Relaxed structures from a DFT study of an N dangling bond (backed by two Si and one Ga) near the interface of Si3N4 on the polar faces of GaN

They can include metastable forms and reference structures, such as a clean host or a free molecule. Learned potentials proposed many of the starting structures, and made any amorphous part.

A periodic cell (Ga150H41N292Si100, charge -1), relaxed in HSE06:
583
Lattice="11.0371 11.4701 0 -11.9201 11.4701 0 -0.2932 -0.2245 23.9293" pbc="T T T"
H -4.228 10.298 0.02
H 7.242 10.302 0.023
N -1.757 12.702 0.443
N 9.721 12.702 0.446
N 0.03 6.629 0.54
N -0.41 18.1 0.536
N -2.295 4.405 0.683
N -2.735 15.876 0.682
N 0.763 3.567 0.833
N 2.167 8.858 0.839
N -0.939 9.636 0.79
N -7.173 11.087 0.772
N 4.306 11.088 0.776
N -4.924 13.436 0.815
N 6.554 13.435 0.818
N -8.08 14.184 0.834
N 3.399 14.185 0.835
N 0.323 15.037 0.832
N -5.786 16.452 0.761
N 5.691 16.451 0.759
N 1.726 20.328 0.836
N -1.381 21.106 0.79
N 3.057 5.777 0.885
N -3.172 7.358 0.928
N -6.212 8.079 0.898
N 5.266 8.079 0.9
N -10.234 11.903 0.86
N 1.245 11.902 0.861
N 2.616 17.247 0.883
N -3.614 18.828 0.927
N -4.059 10.402 1.008
N 7.418 10.402 1.01
Ga -2.246 10.973 1.319
Ga 9.231 10.972 1.319
Ga -3.178 13.969 1.252
Ga 8.299 13.97 1.253
Ga 0.404 1.682 1.361
Ga -0.527 4.876 1.414
Ga 4.755 6.261 1.417
Ga 1.78 7.03 1.369
Ga -1.343 7.84 1.353
Ga 0.841 10.183 1.397
Ga -5.389 11.74 1.447
Ga -0.038 13.152 1.36
Ga -6.227 14.644 1.407
Ga 5.25 14.644 1.408
Ga -0.967 16.345 1.412
Ga 4.314 17.732 1.416
Ga 1.34 18.5 1.366
Ga -1.784 19.31 1.35
Ga 0.4 21.653 1.394
Ga 2.584 4.082 1.465
Ga -3.632 5.562 1.456
Ga -7.56 9.339 1.492
Ga 3.917 9.339 1.495
Ga 6.088 11.741 1.451
Ga -8.542 12.372 1.45
Ga 2.935 12.372 1.453
Ga 2.142 15.553 1.465
Ga -4.072 17.032 1.456
Ga -4.477 8.615 1.562
Ga 7 8.614 1.563
N 0.354 1.744 3.338
N -0.512 4.834 3.336
N -1.373 7.847 3.314
N -2.259 10.939 3.298
N 9.219 10.939 3.299
N -0.087 13.213 3.337
N -3.122 13.976 3.269
N 8.356 13.977 3.271
N -0.953 16.303 3.334
N -1.814 19.316 3.312
N 2.569 4.001 3.407
N -3.603 5.551 3.377
N 4.816 6.317 3.387
N 1.69 7.091 3.355
N -7.568 9.365 3.411
N 3.909 9.364 3.414
N 0.814 10.123 3.368
N -5.387 11.665 3.399
N 6.091 11.666 3.404
N -8.443 12.418 3.402
N 3.034 12.418 3.405
N -6.266 14.732 3.368
N 5.212 14.733 3.369
N 2.128 15.471 3.407
N -4.044 17.02 3.377
N 4.375 17.788 3.386
N 1.249 18.56 3.352
N 0.372 21.593 3.366
N -4.475 8.613 3.465
N 7.003 8.613 3.466
Ga 0.802 3.511 3.999
Ga -2.267 4.27 3.983
Ga 3.024 5.806 3.981
Ga -0.053 6.602 4.02
Ga -3.127 7.336 4.021
Ga 2.12 8.862 4.027
Ga -0.949 9.648 3.982
Ga -4.022 10.428 4.01
Ga 7.455 10.427 4.01
Ga -10.237 11.923 3.985
Ga 1.24 11.922 3.989
Ga -1.829 12.708 3.995
Ga 9.65 12.708 3.993
Ga -4.907 13.466 3.957
Ga 6.571 13.467 3.957
Ga -8.018 14.204 4.028
Ga 3.459 14.204 4.03
Ga 0.36 14.98 3.999
Ga -2.709 15.738 3.982
Ga -5.817 16.499 4.022
Ga 5.662 16.501 4.022
Ga 2.583 17.277 3.98
Ga -0.494 18.071 4.017
Ga -3.569 18.804 4.019
Ga 1.681 20.332 4.023
Ga -1.391 21.117 3.978
Ga -6.248 8.084 4.06
Ga 5.229 8.083 4.061
Ga -7.133 11.158 4.057
Ga 4.343 11.158 4.06
N -2.264 4.276 5.933
N 3.021 5.805 5.947
N -0.952 9.648 5.938
N -4.913 13.457 5.927
N 6.565 13.457 5.93
N -2.706 15.744 5.932
N 2.581 17.275 5.945
N -1.394 21.116 5.936
N -1.387 1.223 5.955
N 0.808 3.512 5.953
N -5.363 5.033 5.962
N -0.068 6.584 5.965
N -3.135 7.345 5.96
N -6.251 8.096 5.992
N 5.226 8.095 5.994
N -9.347 8.874 5.969
N 2.128 8.875 5.974
N -4.024 10.414 5.958
N 7.453 10.413 5.961
N -7.135 11.159 5.998
N 4.342 11.158 6.001
N -10.233 11.927 5.957
N 1.245 11.927 5.961
N -1.828 12.693 5.955
N -8.018 14.213 5.977
N 3.46 14.212 5.978
N 0.367 14.98 5.953
N -5.805 16.502 5.962
N -0.508 18.052 5.962
N -3.578 18.813 5.958
Ga 0.379 1.732 6.621
Ga -2.717 2.494 6.586
Ga 2.577 4.023 6.601
Ga -0.5 4.79 6.594
Ga -3.594 5.555 6.568
Ga -6.695 6.3 6.601
Ga 4.783 6.297 6.603
Ga 1.711 7.085 6.598
Ga -1.376 7.881 6.611
Ga -4.474 8.628 6.584
Ga 7.003 8.623 6.58
Ga -7.583 9.372 6.615
Ga 3.892 9.37 6.617
Ga -10.67 10.15 6.618
Ga 0.804 10.151 6.629
Ga -2.264 10.911 6.62
Ga 9.215 10.911 6.612
Ga -5.359 11.679 6.605
Ga 6.117 11.679 6.601
Ga -8.473 12.435 6.622
Ga 3.002 12.435 6.625
Ga -0.064 13.201 6.628
Ga -3.158 13.96 6.591
Ga -6.245 14.711 6.595
Ga 5.231 14.714 6.594
Ga 2.134 15.494 6.6
Ga -0.942 16.258 6.593
Ga -4.037 17.021 6.567
Ga 1.271 18.554 6.595
Ga -1.818 19.346 6.603
N -2.722 2.498 8.538
N -0.488 4.793 8.544
N -3.599 5.566 8.503
N -6.691 6.289 8.546
N 4.787 6.287 8.548
N 1.716 7.088 8.539
N -4.482 8.63 8.523
N 6.995 8.626 8.523
N -3.163 13.965 8.538
N -6.253 14.705 8.543
N 5.225 14.708 8.543
N -0.93 16.261 8.54
N -4.042 17.034 8.502
N 1.274 18.558 8.535
N 0.386 1.73 8.591
N 2.577 4.019 8.557
N -1.37 7.91 8.558
N -7.586 9.357 8.551
N 3.89 9.355 8.555
N -10.665 10.145 8.585
N 0.81 10.148 8.597
N -2.267 10.91 8.572
N 9.213 10.909 8.571
N -5.371 11.665 8.56
N 6.106 11.664 8.562
N -8.475 12.435 8.573
N 3.004 12.436 8.578
N -0.054 13.198 8.596
N 2.135 15.489 8.556
N -1.814 19.373 8.551
Ga -2.274 4.302 9.132
Ga -0.057 6.605 9.145
Ga -3.145 7.358 9.128
Ga -6.243 8.084 9.145
Ga 5.231 8.08 9.146
Ga -2.716 15.766 9.133
Ga -0.497 18.069 9.142
Ga -3.588 18.821 9.125
Ga -1.393 1.228 9.194
Ga 0.833 3.515 9.241
Ga -5.351 5.018 9.161
Ga 3.012 5.799 9.204
Ga -9.344 8.859 9.222
Ga 2.128 8.861 9.229
Ga -4.033 10.402 9.214
Ga 7.442 10.396 9.191
Ga -7.155 11.143 9.184
Ga 4.317 11.14 9.18
Ga -1.837 12.693 9.213
Ga -4.927 13.445 9.2
Ga 6.55 13.45 9.19
Ga -8.022 14.218 9.219
Ga 3.454 14.221 9.217
Ga 0.389 14.984 9.242
Ga -5.793 16.483 9.164
Ga 2.572 17.27 9.201
Ga -0.943 9.691 9.315
Ga -10.216 11.91 9.274
Ga 1.262 11.912 9.288
Ga -1.375 21.147 9.284
N -3.134 7.375 11.039
N -3.578 18.845 11.038
N -1.419 1.242 11.133
N -2.28 4.338 11.055
N -5.336 4.982 11.11
N 3.005 5.801 11.149
N -0.061 6.635 11.063
N -6.233 8.043 11.079
N 5.245 8.043 11.081
N -7.2 11.094 11.112
N 4.281 11.088 11.114
N -1.853 12.711 11.136
N -2.722 15.811 11.05
N -5.779 16.449 11.112
N 2.564 17.272 11.145
N -0.502 18.104 11.059
N 0.828 3.528 11.235
N -9.333 8.832 11.177
N 2.143 8.832 11.184
N -4.053 10.394 11.165
N 7.428 10.392 11.159
N -10.216 11.891 11.24
N -4.929 13.43 11.161
N 6.55 13.43 11.157
N -8.026 14.224 11.17
N 3.455 14.226 11.17
N 0.388 15.003 11.232
N -0.936 9.753 11.335
N 1.279 11.895 11.264
N -1.37 21.209 11.315
Ga -2.706 2.563 11.7
Ga -0.517 4.868 11.655
Ga -3.606 5.625 11.72
Ga 4.798 6.244 11.712
Ga -6.681 6.25 11.709
Ga -1.389 7.908 11.739
Ga -4.478 8.594 11.706
Ga 6.997 8.582 11.707
Ga -7.544 9.285 11.748
Ga 6.034 11.625 11.718
Ga -3.142 14.025 11.713
Ga -0.963 16.334 11.658
Ga -4.047 17.085 11.721
Ga -1.83 19.363 11.734
Ga 0.355 1.708 11.839
Ga 1.673 7.051 11.822
Ga 3.927 9.277 11.753
Ga -5.44 11.627 11.753
Ga -0.096 13.182 11.844
Ga -6.255 14.677 11.784
Ga 5.223 14.686 11.777
Ga 1.233 18.522 11.817
Ga 2.608 4.047 11.925
Ga 9.127 10.999 11.862
Ga -8.443 12.424 11.864
Ga 3.047 12.43 11.861
Ga 2.16 15.522 11.922
Ga -10.55 10.105 12.002
Ga 0.914 10.102 12.018
Ga -2.376 11.03 12.001
H 0.217 1.515 13.384
H -8.314 12.564 13.437
H 3.329 12.588 13.446
H -0.206 13.007 13.387
N -2.974 14.441 13.549
N -2.531 2.944 13.552
N -0.677 5.186 13.589
N -3.393 5.764 13.634
N -6.466 6.086 13.604
N 5.018 6.087 13.607
N -1.482 7.793 13.63
N -4.497 8.258 13.591
N 6.982 8.277 13.598
N -5.887 11.462 13.572
N 5.666 11.472 13.551
N -1.123 16.675 13.588
N -3.834 17.25 13.633
N -1.923 19.29 13.631
N 1.401 7.122 13.745
N -7.42 8.671 13.74
N 4.06 8.666 13.745
N 0.958 18.602 13.739
N 2.949 4.274 13.804
N -3 11.558 13.792
N 2.507 15.739 13.799
N 8.584 11.465 13.94
N -6.35 14.592 13.879
N 5.132 14.592 13.87
H -0.013 4.521 14.009
N -9.916 9.812 13.959
N 1.574 9.806 13.968
H -0.463 16.007 14.014
Si -2.321 4.566 14.079
H -7.2 9.609 14.11
H 4.266 9.6 14.13
H -5.377 14.838 14.094
H 6.101 14.843 14.094
Si -2.768 16.044 14.088
Si -3.076 7.409 14.152
Si -5.983 7.596 14.193
Si 5.497 7.596 14.196
Si -3.518 18.885 14.15
Si -0.219 6.826 14.267
Si -0.661 18.304 14.263
Si -7.365 16.103 14.363
Si 4.107 16.106 14.358
H 0.46 2.648 14.47
Si 2.383 8.332 14.486
H 9.322 10.97 14.488
H 0.013 14.122 14.459
Si 1.945 19.808 14.478
Si -4.491 11.182 14.565
Si 6.959 11.177 14.623
Si -6.277 12.794 14.618
Si 5.153 12.795 14.581
Si -3.068 13.115 14.629
Si 8.397 13.182 14.716
N 0.11 14.871 15.148
N 0.558 3.391 15.164
Si 2.179 3.906 15.276
Si -10.576 10.597 15.255
Si 0.892 10.583 15.263
N -4.654 12.841 15.297
N 6.815 12.84 15.284
Si 1.73 15.371 15.268
N -10.394 12.272 15.518
N 1.066 12.264 15.499
N -2.269 4.319 15.746
N -0.791 10.599 15.699
N -1.241 22.115 15.681
N 2.921 14.199 15.844
N -2.704 15.811 15.753
N -1.375 1.832 15.911
N -5.78 7.639 15.903
N 5.7 7.64 15.907
N -3.009 7.845 15.859
N -4.888 10.175 15.897
N 6.59 10.171 15.929
N -7.261 11.942 15.924
N 4.212 11.927 15.904
N -1.828 13.295 15.876
N -8.554 14.212 15.858
N -3.448 19.328 15.858
N -0.388 6.779 16.017
N -0.829 18.254 16.014
N -7.219 16.298 16.095
N 4.258 16.288 16.089
Si -0.861 3.455 16.174
N -8.669 8.039 16.168
N 2.813 8.033 16.175
Si -0.583 12.232 16.246
Si -1.315 14.908 16.16
Si -0.093 0.802 16.284
Si -8.891 12.648 16.287
Si 2.559 12.637 16.274
H -2.427 5.11 16.354
N 1.949 5.248 16.41
Si -4.437 8.599 16.419
Si 7.04 8.585 16.438
H -2.828 16.604 16.363
N 1.507 16.716 16.402
Si -1.669 7.587 16.897
Si -7.095 7.924 16.895
Si 4.384 7.92 16.901
N -10.183 10.025 16.895
N 1.319 10.037 16.913
Si -6.189 10.861 16.896
Si 5.271 10.861 16.916
Si -2.11 19.05 16.896
Si -7.384 14.807 16.989
Si 4.083 14.797 16.979
H -5.505 13.518 17.056
H 5.964 13.509 17.062
Si 0.046 17.205 17.149
Si 3.444 5.389 17.207
Si 0.492 5.747 17.157
Si 3.002 16.855 17.201
Si -0.339 10.19 17.307
Si -0.797 21.665 17.299
N -7.223 9.573 17.519
N 4.26 9.565 17.53
N -0.41 4.209 17.616
Si -8.956 9.162 17.591
Si 2.527 9.158 17.606
N -0.854 15.668 17.606
N -6.223 13.825 17.72
N 5.24 13.814 17.717
H -4.664 6.047 17.84
H -5.11 17.52 17.845
N -1.151 8.901 17.949
N -9.33 12.827 17.932
N 2.142 12.819 17.924
N -1.611 20.38 17.937
N -0.14 0.31 18.006
N -0.589 11.778 17.999
N -2.073 6.431 18.09
N 4.066 6.693 18.105
N -4.39 8.767 18.141
N -2.518 17.9 18.089
N 3.623 18.161 18.096
N 3.503 4.002 18.211
N 7.089 8.765 18.153
N -5.066 11.583 18.169
N 6.404 11.586 18.175
N 3.056 15.465 18.202
H -9.874 12.086 18.343
H 1.557 12.095 18.313
N 0.61 6.736 18.594
H -3.151 13.599 18.615
N 0.162 18.206 18.584
H 8.299 13.61 18.687
Si -3.544 5.991 18.793
Si -3.987 17.458 18.795
Si -4.103 10.356 18.869
Si 7.37 10.358 18.876
Si -9.246 14.199 18.943
Si 2.233 14.189 18.935
Si -1.855 15.351 19.042
N -1.825 2.205 19.125
Si -1.414 3.888 19.052
Si -6.003 12.739 19.141
Si 5.458 12.743 19.15
N -2.273 13.67 19.121
N -3.121 4.425 19.338
N -9.366 8.841 19.327
N 2.12 8.838 19.341
N -3.561 15.894 19.338
Si -1.11 0.68 19.42
Si -0.908 6.513 19.375
Si -1.551 12.147 19.409
Si -1.35 17.976 19.373
N -2.497 10.663 19.503
N 8.98 10.669 19.498
Si -1.363 9.292 19.638
Si -1.808 20.763 19.635
Si -4.973 8.123 19.703
Si 6.506 8.12 19.715
Si 4.28 6.271 19.824
Si 3.837 17.745 19.815
Si 1.608 7.259 19.94
N -6.936 11.404 19.949
Si 1.164 18.73 19.927
N 1.297 3.028 19.967
N 4.541 11.395 19.956
N 0.868 14.495 19.97
N -0.548 4.976 20.079
N -8.115 13.766 20.136
N 3.383 13.753 20.113
N -0.987 16.439 20.072
N -3.979 6.858 20.243
N -6.489 16.369 20.181
N 4.987 16.37 20.176
N -4.418 18.326 20.247
N 2.569 5.856 20.277
N -1.579 7.77 20.323
N -6.579 7.922 20.26
N 4.901 7.92 20.271
N -4.836 9.749 20.309
N 6.644 9.749 20.316
N 2.126 17.327 20.266
N -2.019 19.239 20.316
Si -4.367 4.044 20.433
N -5.523 13.944 20.361
N 5.96 13.947 20.36
Si -4.806 15.508 20.433
N -9.776 11.785 20.505
N 1.702 11.784 20.509
Si 1.125 4.655 20.612
N -0.02 9.884 20.593
Si -9.754 10.058 20.569
Si 1.724 10.057 20.576
Si 0.687 16.123 20.607
N -0.463 21.355 20.584
Si -6.689 9.739 20.791
Si 4.788 9.734 20.8
Si -8.142 12.2 20.797
Si 3.335 12.195 20.798
Si -7.021 14.829 20.757
Si 4.457 14.829 20.752
N -0.483 0.93 21.14
Si 1.136 1.598 21.051
H -0.377 10.699 21.104
N -0.927 12.403 21.135
Si 0.693 13.066 21.051
H -0.819 22.167 21.1
Si -2.788 7.368 21.466
H 0.155 8.217 21.501
Si -3.225 18.838 21.465
N 0.257 18.827 21.544
H -0.288 19.686 21.494
N 0.699 7.357 21.553
N -8.332 9.883 21.661
N 3.147 9.882 21.671
Si -4.213 10.086 21.907
Si 7.267 10.086 21.913
N -4.114 4.298 22.172
N -3.545 11.742 22.153
N 7.934 11.742 22.154
N -4.552 15.765 22.172
N 0.773 4.825 22.322
N -3.282 8.735 22.322
N 8.204 8.735 22.321
N 0.335 16.295 22.318
N -1.935 6.021 22.362
N -5.943 10.144 22.393
N 5.537 10.143 22.401
N -7.396 15.098 22.416
N 4.077 15.097 22.411
N -2.373 17.491 22.359
Si -1.667 1.252 22.504
N 1.678 2.299 22.537
N -1.356 3.027 22.526
H -4.347 12.283 22.491
H 7.131 12.285 22.486
N -7.844 12.403 22.474
N 3.637 12.404 22.474
Si -2.108 12.722 22.499
N 1.236 13.767 22.538
N -1.795 14.498 22.525
H -5.989 6.112 22.561
H 5.498 6.113 22.563
Si -0.169 6.23 22.642
Si -0.607 17.7 22.638
Si -2.508 4.392 22.836
Si -2.947 15.861 22.835
Si -7.42 10.823 22.949
Si -6.128 16.185 22.938
Si 5.346 16.185 22.936
Si 0.381 3.348 23.041
Si 4.058 10.824 22.954
Si -8.489 13.871 23.041
Si 2.987 13.87 23.043
Si -0.06 14.818 23.039
H 1.928 8.635 23.748
H -1.301 9.395 23.701
H 1.487 20.105 23.746
H -1.744 20.866 23.701
H -3.514 7.294 23.848
H -6.463 7.908 23.81
H 5.013 7.909 23.812
H -3.957 18.763 23.848
